Relaxed structures: Pm-3n V3Ge(100) on Im-3m Ta(100)

1 cell of V3Ge(100) on 2 of Ta(100), with [001] along [01-1]; the film is strained by −1.5% and −1.5% in the plane and +1.3% along its normal. The learned potential PET-MAD placed the film on the substrate, for up to three pairs of terminations. DFT then relaxed up to 6 Å on each side of the interface, with the rest of the substrate held and the rest of the film rigid, and the same atoms of each slab alone.

The interface (5 Ge, 14 Ta and 15 V atoms), relaxed in r2SCAN+rVV10:
34
Lattice="3.294 3.294 0 -3.294 3.294 0 0 0 35.84" pbc="T T F"
Ta -0.006 3.293 7.041
Ta 3.288 3.293 7.041
Ta 1.643 1.644 8.481
Ta 1.643 4.938 8.481
Ta -0.002 3.292 10.148
Ta 3.292 3.292 10.148
Ta -1.647 1.647 11.826
Ta 1.647 1.647 11.826
Ta 0 0.002 13.47
Ta 0 3.296 13.463
Ta 1.647 1.65 15.142
Ta -1.647 1.651 15.068
Ta 0 0.005 16.763
Ta -0.001 3.299 16.812
V 1.646 1.655 18.218
V -0.794 0.801 19.31
V -2.503 2.51 19.311
Ge -0.002 3.303 19.473
V 1.645 1.656 20.567
Ge -0.002 0.009 21.746
V -0.82 2.485 21.78
V 0.815 4.121 21.781
V 1.644 1.656 22.932
V -0.817 0.823 24.141
V -2.482 2.49 24.141
Ge -0.002 3.304 24.142
V 1.643 1.655 25.351
Ge -0.004 0.008 26.455
V -0.821 2.485 26.516
V 0.815 4.123 26.521
V 1.641 1.66 27.808
V -0.727 0.726 28.807
V 0.712 5.875 28.809
Ge -0.009 3.306 28.877

The strained slab of Pm-3n V3Ge(100) alone (5 Ge and 15 V atoms), relaxed in r2SCAN+rVV10:
20
Lattice="3.294 3.294 0 -3.294 3.294 0 0 0 24" pbc="T T F"
V 1.641 1.664 6.693
Ge -0.006 3.31 7.743
V -0.796 0.806 7.865
V -2.51 2.52 7.865
V 1.641 1.663 8.883
Ge -0.006 0.016 10.212
V -0.815 2.5 10.166
V 0.804 4.12 10.166
V 1.641 1.663 11.38
V -0.82 0.83 12.559
V -2.485 2.496 12.559
Ge -0.005 3.311 12.559
V 1.64 1.662 13.769
Ge -0.007 0.014 14.873
V -0.824 2.492 14.933
V 0.812 4.129 14.939
V 1.638 1.666 16.225
V -0.73 0.733 17.224
V -2.585 2.588 17.227
Ge -0.012 3.312 17.294

The interface (5 Ge, 14 Ta and 15 V atoms), relaxed in r2SCAN+rVV10:
34
Lattice="3.294 3.294 0 -3.294 3.294 0 0 0 35.84" pbc="T T F"
Ta -0.006 3.293 6.851
Ta 3.288 3.293 6.851
Ta 1.643 1.644 8.291
Ta 1.643 4.938 8.291
Ta -0.002 3.292 9.957
Ta 3.292 3.292 9.957
Ta -1.647 1.647 11.635
Ta 1.647 1.647 11.635
Ta 0.003 3.298 13.274
Ta 3.288 3.29 13.267
Ta 1.646 1.649 14.88
Ta -1.631 1.667 14.942
Ta 0.067 3.365 16.428
Ta 3.262 3.267 16.724
Ge 1.574 1.581 18.276
V -1.107 2.195 18.298
V 0.707 4.009 18.784
V 3.219 3.228 19.553
V 0.731 2.361 20.832
V -0.943 4.035 20.833
Ge 1.565 4.869 20.939
V 3.167 3.177 22.023
Ge 1.533 1.543 23.234
V -0.939 2.366 23.25
V 0.714 4.018 23.25
V 3.182 3.194 24.422
V 0.724 2.362 25.632
V -0.943 4.029 25.631
Ge 1.538 4.843 25.572
V 3.183 3.194 26.916
V -0.991 2.316 27.946
V 0.765 4.073 27.933
Ge 1.534 1.548 28.101
V 3.177 3.2 29.1

The strained slab of Pm-3n V3Ge(100) alone (5 Ge and 15 V atoms), relaxed in r2SCAN+rVV10:
20
Lattice="3.294 3.294 0 -3.294 3.294 0 0 0 24" pbc="T T F"
Ge 1.544 1.559 6.63
V -0.982 2.327 6.794
V 0.777 4.085 6.794
V 3.19 3.207 7.72
V 0.732 2.372 9.041
V -0.939 4.042 9.037
Ge 1.543 4.854 9.113
V 3.191 3.207 10.244
Ge 1.543 1.561 11.428
V -0.932 2.381 11.427
V 0.723 4.036 11.428
V 3.189 3.207 12.615
V 0.731 2.376 13.824
V -0.936 4.042 13.824
Ge 1.545 4.856 13.765
V 3.19 3.208 15.109
V -0.984 2.329 16.138
V 0.772 4.086 16.126
Ge 1.541 1.561 16.294
V 3.184 3.213 17.293
